Relaxed surfaces of Bi2Ti4O11 (C2/m)

Miller indices refer to the conventional cell with roughly a = 14.7 Å, b = 3.8 Å, c = 10.2 Å, beta = 132.8°. A slab's termination, or an adsorbate's site, needn't be the most stable one. Unless it was free, the lattice is the bulk crystal's, which may come from another functional.

A (110) slab (6 Bi, 33 O and 12 Ti atoms), relaxed in r2SCAN:
51
Lattice="7.6002 0 0 -0.9109 7.6537 0 0 0 24.6089" pbc="T T F"
O 5.523 2.915 7.485
Bi 3.034 0.844 7.62
O 0.791 5.437 7.72
O 0.714 2.528 7.805
O 5.077 0.339 8.026
Ti 6.718 1.662 8.235
Ti 1.7 4.037 8.433
O 3.433 4.989 8.566
O 0.075 0.057 8.684
O 3.16 2.543 8.837
Ti 4.853 3.698 8.978
O 5.958 5.179 9.202
Ti -0.082 6.167 9.218
O 1.809 7.372 9.371
O 6.146 2.253 9.836
Bi 3.917 6.73 9.795
O 1.12 4.404 10.056
O 4.457 3.725 10.996
Bi 2.022 1.685 11.158
O -0.077 6.363 11.201
O 4.024 1.066 11.589
Ti 5.812 2.376 11.792
Ti 0.887 4.838 11.999
O -0.379 3.448 12.061
O 2.61 5.867 12.072
O 6.662 0.82 12.304
O 2.202 3.427 12.537
O 5.192 5.845 12.548
Ti 3.926 4.456 12.61
Ti 6.601 6.918 12.817
O 1.7 0.574 13.02
O 4.89 2.931 13.408
Bi 2.791 7.609 13.451
O 0.356 5.569 13.613
O 3.693 4.89 14.553
Bi 0.896 2.564 14.814
O 6.267 7.041 14.773
O 3.004 1.922 15.237
Ti 4.895 3.127 15.391
O 6.455 4.115 15.407
Ti -0.04 5.595 15.631
O 1.652 6.751 15.771
O 5.649 1.583 15.925
O 1.38 4.305 16.043
Ti 3.113 5.257 16.176
Ti 5.695 7.632 16.374
O 0.647 1.301 16.583
O 4.099 6.766 16.804
O 4.022 3.857 16.889
Bi 2.69 0.796 16.989
O -0.71 6.379 17.124

A (40-3) slab (8 Bi, 44 O and 16 Ti atoms), relaxed in r2SCAN:
68
Lattice="3.7765 0 0 -1.8883 17.0588 0 0 0 27.1663" pbc="T T F"
O 1.888 15.349 7.264
O 0 1.672 7.69
O 1.888 4.375 8.004
Bi 1.888 0.412 8.147
O 0 6.575 8.206
O 1.888 8.23 8.405
Ti 1.888 6.111 8.505
O 0 10.393 8.578
O 1.888 12.5 8.68
Ti 0 8.552 8.783
Ti 1.888 14.613 8.762
Ti 0 12.178 9.031
O 0 14.154 9.028
Bi 0 3.214 9.111
O 1.888 16.474 9.574
O 1.888 1.905 9.714
O 1.888 5.831 10.262
O 0 8.424 10.573
O 0 12.007 10.897
O 1.888 14.44 11.149
Ti 1.888 16.429 11.446
O 0 16.685 11.627
O 0 1.34 11.727
Bi 1.888 10.56 11.748
O 1.888 3.588 11.879
Ti 1.888 1.683 12.028
Ti 1.888 5.358 12.046
O 0 5.817 12.213
Ti 0 7.744 12.314
Bi 0 13.746 12.295
O 1.888 7.576 12.478
O 0 9.751 12.806
O 1.888 12.232 13.036
O 1.888 15.786 13.38
O 1.888 1.67 13.786
O 1.888 5.224 14.13
O 0 7.705 14.36
O 1.888 9.88 14.688
Bi 0 3.71 14.871
Ti 0 9.713 14.852
O 0 11.64 14.953
Ti 1.888 12.098 15.12
Ti 1.888 15.773 15.139
O 1.888 13.868 15.287
Bi 1.888 6.896 15.418
O 0 16.116 15.439
O 0 0.771 15.539
Ti 1.888 1.028 15.72
O 1.888 3.016 16.017
O 0 5.45 16.269
O 0 9.033 16.593
O 1.888 11.626 16.904
O 1.888 15.551 17.452
O 1.888 0.982 17.593
O 0 3.302 18.138
Ti 0 5.278 18.135
Bi 0 14.242 18.055
Ti 1.888 2.843 18.404
Ti 0 8.904 18.383
O 1.888 4.956 18.486
O 0 7.063 18.588
Ti 1.888 11.345 18.661
O 1.888 9.226 18.761
O 0 10.882 18.961
Bi 1.888 17.045 19.019
O 1.888 13.081 19.162
O 0 15.784 19.476
O 1.888 2.107 19.902

A (010) slab (12 Bi, 66 O and 24 Ti atoms), relaxed in r2SCAN:
102
Lattice="10.165 0 0 0.1619 10.8042 0 0 0 24.1413" pbc="T T F"
O 2.366 1.342 7.033
O 7.961 9.463 7.033
O 6.088 0.718 7.292
O 8.758 2.279 7.314
O 4.623 3.127 7.277
O 5.704 7.677 7.277
O 1.569 8.525 7.314
O 4.239 10.086 7.292
Ti 4.234 1.348 7.435
O 0.809 3.694 7.379
O 9.518 7.111 7.379
Ti 6.093 9.456 7.435
O 0 0 7.518
Ti 0.655 1.766 7.503
Ti 9.672 9.038 7.503
Bi 7.898 4.2 7.578
Bi 2.429 6.604 7.578
Bi 7.629 1.11 8.743
Bi 2.698 9.694 8.743
O 6.767 3.125 9.018
O 5.163 5.402 8.992
O 3.56 7.679 9.018
Ti 4.588 3.662 9.073
Ti 5.739 7.142 9.073
O 4.196 1.51 9.213
Ti 0.987 4.068 9.151
O 2.832 4.133 9.191
O 9.196 4.705 9.178
O 1.131 6.1 9.178
O 7.495 6.671 9.191
Ti 9.34 6.736 9.151
O 6.131 9.294 9.213
O 0.663 2.062 9.298
O 9.664 8.742 9.298
O 4.741 3.2 11.016
O 5.586 7.605 11.016
O 6.141 0.684 11.149
O 0.784 3.794 11.122
O 9.543 7.01 11.122
O 4.186 10.12 11.149
Ti 4.223 1.293 11.182
O 8.624 2.275 11.16
O 1.703 8.53 11.16
Ti 6.104 9.511 11.182
O 0 0 11.335
O 2.352 1.321 11.293
Ti 0.598 1.74 11.258
Ti 9.729 9.064 11.258
O 7.975 9.483 11.293
Bi 7.727 4.224 11.393
Bi 2.6 6.58 11.393
Bi 7.602 1.178 12.749
Bi 2.725 9.627 12.749
O 2.812 4.081 12.849
O 5.163 5.402 12.806
O 7.515 6.723 12.849
Ti 4.565 3.662 12.883
Ti 5.762 7.143 12.883
O 4.38 1.608 13.019
O 6.704 3.127 12.982
Ti 0.941 4.109 12.959
O 9.188 4.718 12.992
O 1.139 6.086 12.992
Ti 9.386 6.695 12.959
O 3.623 7.677 12.982
O 5.947 9.196 13.019
O 0.423 2.202 13.125
O 9.904 8.602 13.125
O 4.501 3.34 14.844
O 5.826 7.464 14.844
O 0.968 3.892 14.928
O 9.359 6.912 14.928
O 6.133 0.698 14.964
O 2.331 1.269 14.95
Ti 4.177 1.334 14.99
Ti 6.15 9.47 14.99
O 7.996 9.535 14.95
O 4.194 10.107 14.964
O 0 0 15.15
Ti 0.576 1.74 15.068
O 8.562 2.277 15.123
O 1.765 8.527 15.123
Ti 9.751 9.065 15.068
Bi 7.7 4.292 15.398
Bi 2.627 6.512 15.398
Bi 7.431 1.202 16.563
Ti 4.508 3.636 16.639
O 5.163 5.402 16.623
Ti 5.819 7.168 16.639
Bi 2.896 9.602 16.563
Ti 0.929 4.054 16.706
Ti 9.398 6.75 16.706
O 4.354 1.709 16.763
O 6.57 3.123 16.827
O 9.241 4.684 16.85
O 1.086 6.12 16.85
O 3.757 7.681 16.827
O 5.973 9.096 16.763
O 0.541 2.275 16.865
O 9.786 8.529 16.865
O 2.798 4.061 17.109
O 7.529 6.744 17.109

A (100) slab (8 Bi, 44 O and 16 Ti atoms), relaxed in r2SCAN:
68
Lattice="7.5531 0 0 0 10.165 0 0 0 25.5042" pbc="T T F"
O 0 9.92 7.25
O 0 5.918 7.944
O 3.777 5.894 8.018
O 3.777 2.283 8.414
O 0 2.376 8.367
Bi 1.815 7.208 8.369
Bi 5.738 7.208 8.369
Ti 0 0.46 8.738
Ti 0 4.093 8.749
Ti 3.777 4.154 8.775
O 1.893 4.298 8.986
O 5.66 4.298 8.986
Ti 3.777 0.673 9.265
O 0 8.521 9.44
O 3.777 8.69 9.394
O 1.86 0.526 9.505
O 5.693 0.526 9.505
O 1.807 6.673 10.421
O 5.746 6.673 10.421
O 0 4.566 10.613
O 3.777 4.562 10.629
Ti 1.871 4.511 11.048
Ti 5.682 4.511 11.048
O 3.777 0.977 11.062
O 0 0.67 11.384
Ti 1.82 0.918 11.425
Ti 5.733 0.918 11.425
Bi 0 7.795 11.404
Bi 3.777 7.846 11.385
O 1.82 2.778 11.479
O 5.733 2.778 11.479
O 2.055 9.205 12.024
O 5.498 9.205 12.024
O 1.872 5.163 12.752
O 5.681 5.163 12.752
O 2.055 1.122 13.48
O 5.498 1.122 13.48
O 1.82 7.548 14.025
O 5.733 7.548 14.025
Bi 0 2.532 14.1
Bi 3.777 2.481 14.119
Ti 1.82 9.409 14.079
Ti 5.733 9.409 14.079
O 0 9.657 14.12
O 3.777 9.35 14.442
Ti 1.871 5.816 14.456
Ti 5.682 5.816 14.456
O 0 5.761 14.892
O 3.777 5.764 14.875
O 1.807 3.654 15.083
O 5.746 3.654 15.083
O 1.86 9.801 16
O 5.693 9.801 16
O 3.777 1.637 16.11
O 0 1.806 16.064
Ti 3.777 9.654 16.239
O 1.893 6.029 16.518
O 5.66 6.029 16.518
Ti 3.777 6.172 16.729
Ti 0 6.234 16.755
Ti 0 9.867 16.766
Bi 1.815 3.119 17.135
Bi 5.738 3.119 17.135
O 0 7.95 17.137
O 3.777 8.044 17.091
O 3.777 4.433 17.486
O 0 4.409 17.56
O 0 0.407 18.254
